Relaxed point defects in Mg3Se2S (Cc)

Each is one defect in a periodic cell, named by the atoms that it adds and removes. Nearby atoms may have rearranged, and its site needn't be the most stable one. Unless it was free, the lattice is the bulk crystal's, which may come from another functional.

Cu in place of one Mg atom (CuMg23S8Se16, charge -1), relaxed in r2SCAN+rVV10:
48
Lattice="-5.943 6.1895 6.7325 -5.943 -6.1895 6.7325 8.3428 6.1895 6.7328" pbc="T T T"
Mg -1.189 -0.892 3.371
Cu -1.25 2.955 3.476
S -2.313 1.066 4.25
Se 1.13 3.118 4.217
Mg -2.361 0.973 6.678
Mg 1.176 3.17 6.743
Mg -5.956 -5.178 6.761
Mg -2.39 -3.01 6.803
Mg -5.865 -1.078 6.849
Mg -5.94 3.184 6.82
Mg -2.266 5.143 6.751
Mg 4.867 5.157 6.827
S -3.526 -0.994 7.624
Se 0.039 1.039 7.638
Se -3.518 3.07 7.634
Se 3.6 3.068 7.622
S 0.041 5.176 7.63
S 7.184 5.19 7.63
Mg -3.603 -1.007 10.099
Mg 0.019 5.233 10.093
Mg -7.056 0.989 10.196
Mg 0.118 1.037 10.195
Mg -3.556 3.016 10.189
Mg 3.578 3.028 10.188
Mg -3.501 7.275 10.188
Mg 3.74 7.252 10.203
Mg 0.004 9.208 10.188
Se -8.243 -1.117 10.954
Se -1.168 -1.037 10.995
S -4.719 1.008 10.994
S 2.434 1.01 11.009
Se -8.272 3.134 10.975
Se -1.131 3.127 11.019
Se -4.714 5.154 10.997
Se 2.426 5.173 11.002
S -1.16 7.2 10.995
Se 2.426 9.325 10.993
Mg -4.74 0.952 13.456
Mg -1.168 7.149 13.463
Mg -1.113 3.178 13.599
Mg -4.64 5.157 13.555
Se -9.463 1.028 14.348
Se -2.339 1.045 14.365
Se -5.902 3.065 14.358
S -2.329 5.184 14.373
Se 1.239 7.235 14.355
Se 1.258 3.067 14.464
Mg -2.292 5.235 16.853

Cu in place of one Mg atom (CuMg23S8Se16, charge +1, atomic moments summing to 1.4 μB), relaxed in r2SCAN+rVV10:
48
Lattice="-5.943 6.1895 6.7325 -5.943 -6.1895 6.7325 8.3428 6.1895 6.7328" pbc="T T T"
Mg -1.166 -0.98 3.344
Cu -1.288 2.98 3.521
S -2.266 1.054 4.216
Se 1.058 3.155 4.169
Mg -2.342 0.972 6.713
Mg -5.946 -5.242 6.768
Mg -2.359 -3.004 6.793
Mg -5.938 3.189 6.827
Mg 1.128 3.169 6.81
Mg -2.235 5.118 6.822
Mg 4.852 5.138 6.813
Mg -5.838 -0.989 6.86
S -3.516 -0.996 7.601
Se 0.041 1.023 7.635
Se -3.506 3.063 7.633
Se 3.559 3.064 7.588
S 0.052 5.193 7.642
S 7.166 5.181 7.625
Mg -3.581 -0.916 10.051
Mg 0.012 5.25 10.113
Mg -3.503 7.207 10.128
Mg 0.112 1.004 10.2
Mg -6.991 1.097 10.165
Mg -3.508 3.024 10.208
Mg 3.541 3.016 10.162
Mg 3.701 7.229 10.201
Mg 0.013 9.199 10.175
Se -8.162 -1.103 10.918
Se -1.191 -1.069 10.988
S -4.699 1.033 11.004
S 2.436 0.995 11.031
Se -8.314 3.129 10.969
Se -4.714 5.146 10.992
Se 2.42 5.154 11.033
S -1.194 7.216 10.978
Se 2.449 9.315 11.004
Se -1.078 3.117 11.058
Mg -1.188 7.161 13.44
Mg -4.724 0.968 13.467
Mg -1.196 3.172 13.625
Mg -4.636 5.144 13.554
Se -9.46 1.026 14.297
Se -2.324 1.022 14.384
Se -5.891 3.065 14.355
S -2.324 5.197 14.377
Se 1.215 7.256 14.352
Se 1.263 3.1 14.551
Mg -2.345 5.218 16.824

Cu in place of one Mg atom (CuMg23S8Se16, atomic moments summing to 0.8 μB), relaxed in r2SCAN+rVV10:
48
Lattice="-5.943 6.1895 6.7325 -5.943 -6.1895 6.7325 8.3428 6.1895 6.7328" pbc="T T T"
Mg -1.188 -0.925 3.368
Cu -1.218 2.979 3.476
Se 1.128 3.101 4.132
S -2.312 1.077 4.234
Mg -2.365 0.979 6.693
Mg 1.131 3.161 6.738
Mg -5.933 -5.23 6.764
Mg -2.375 -3.013 6.783
Mg -5.84 -1.017 6.849
Mg -5.946 3.184 6.837
Mg -2.272 5.12 6.765
Mg 4.853 5.15 6.82
S -3.515 -0.996 7.601
Se 0.028 1.034 7.631
Se 3.559 3.066 7.582
S 0.033 5.17 7.618
S 7.168 5.188 7.636
Se -3.52 3.062 7.652
Mg -3.587 -0.962 10.06
Mg 0.008 5.224 10.091
Mg -3.478 7.205 10.141
Mg -7.048 1.009 10.189
Mg 0.098 1.029 10.198
Mg -3.539 3.007 10.217
Mg 3.553 3.02 10.158
Mg 3.697 7.243 10.223
Mg -0.004 9.203 10.18
Se -8.258 -1.122 10.937
Se -1.187 -1.049 10.99
S -4.723 1.002 11
S 2.412 1.021 11.026
Se -8.299 3.127 10.957
Se -4.72 5.142 10.999
Se 2.411 5.153 11.017
S -1.169 7.194 10.986
Se 2.414 9.322 11.012
Se -1.111 3.121 11.073
Mg -4.737 0.953 13.464
Mg -1.184 7.151 13.451
Mg -4.641 5.15 13.559
Mg -1.155 3.18 13.654
Se -9.452 1.019 14.315
Se -2.336 1.034 14.391
Se -5.9 3.061 14.354
S -2.334 5.195 14.395
Se 1.219 7.24 14.359
Se 1.302 3.077 14.516
Mg -2.345 5.237 16.866

Cu in place of one Mg atom (CuMg23S8Se16, charge +3), relaxed in r2SCAN+rVV10:
48
Lattice="-5.943 6.1895 6.7325 -5.943 -6.1895 6.7325 8.3428 6.1895 6.7328" pbc="T T T"
Mg -1.171 -1.012 3.332
Cu -0.918 2.344 3.964
S -2.405 0.846 4.342
Se 1.245 3.109 4.293
Mg -5.603 -0.607 6.582
Mg 4.839 5.095 6.746
Mg -2.332 -3.025 6.765
Mg -2.343 0.894 6.797
Mg -2.237 5.064 6.927
Mg 1.136 3.171 6.968
Se 0.031 1.012 7.625
Se -3.578 3.007 7.558
Se 3.583 3.034 7.552
S 7.13 5.125 7.615
S 0.043 5.207 7.63
S -3.542 -1.082 7.654
Se -6.689 -1.876 9.565
Mg -3.57 -0.86 10.081
Mg -3.503 3.02 10.109
Mg 3.571 2.979 10.103
Mg 0.002 5.289 10.084
Mg -3.467 7.098 10.065
Mg 3.675 7.228 10.132
Mg -0.009 9.198 10.13
Mg 0.097 0.95 10.166
Mg -6.918 1.256 10.198
S 2.447 0.941 10.901
Se -1.061 3.111 10.91
Se -4.723 5.109 10.937
Se 2.412 5.121 10.915
S -1.208 7.221 10.938
Se -1.193 -1.083 10.953
Se -8.306 -0.841 10.976
S -4.661 1.073 11.025
Se -8.344 3.157 10.967
Se 2.41 9.264 11.004
Mg 2.608 0.458 13.221
Mg -1.631 3.133 13.315
Mg -1.244 7.137 13.369
Mg -4.727 0.965 13.473
Mg -4.698 5.157 13.489
Mg 2.316 9.294 13.553
Se -9.483 1.015 14.253
Se -2.292 0.986 14.343
Se -5.882 3.063 14.325
S -2.36 5.168 14.284
Se 1.134 7.159 14.386
Mg -2.465 5.117 16.687

Cu in place of one Mg atom (CuMg23S8Se16, charge +2, atomic moments summing to 0.7 μB), relaxed in r2SCAN+rVV10:
48
Lattice="-5.943 6.1895 6.7325 -5.943 -6.1895 6.7325 8.3428 6.1895 6.7328" pbc="T T T"
Mg -1.153 -0.902 3.367
Mg -1.234 3.058 3.721
S -2.373 1.005 4.313
Se 1.23 3.165 4.261
Cu -5.134 -0.914 6.328
Mg -5.907 -4.872 6.705
Mg -5.659 3.932 6.676
Mg -2.323 1.026 6.759
Mg 1.34 3.167 6.82
Mg 4.896 5.171 6.78
Mg -2.243 5.175 6.953
S -3.372 -1.031 7.595
Se 3.831 2.958 7.552
S 0.09 5.131 7.639
S 7.173 5.567 7.643
Se 0.053 1.128 7.657
Se -3.569 3.075 7.702
Mg -3.522 -0.964 10.077
Mg 3.68 2.954 10.095
Mg -0.014 5.197 10.079
Mg 0.081 1.088 10.203
Mg -3.473 7.271 10.181
Mg 3.68 7.286 10.228
Mg -0.052 9.221 10.164
Mg -6.985 0.814 10.281
Mg -3.609 3.047 10.257
Se -8.159 3.042 10.812
Se 2.456 5.114 10.905
Se -1.139 -1.009 10.975
S -4.697 0.974 10.987
S 2.401 1.091 11.021
Se -4.723 5.209 11.008
S -1.138 7.172 10.951
Se -8.446 -1.047 11.137
Se -1.179 3.145 11.053
Se 2.344 9.304 11.08
Mg -1.238 6.912 13.346
Mg -8.222 3.123 13.405
Mg -4.753 0.923 13.46
Mg -1.472 3.146 13.56
Mg -4.77 5.197 13.557
Se -5.877 3.042 14.348
Se 1.261 5.733 14.334
Se -2.38 0.963 14.419
Se -9.489 1.11 14.351
S -2.485 5.162 14.429
Se 0.948 3.353 14.57
Mg -2.479 5.248 16.862
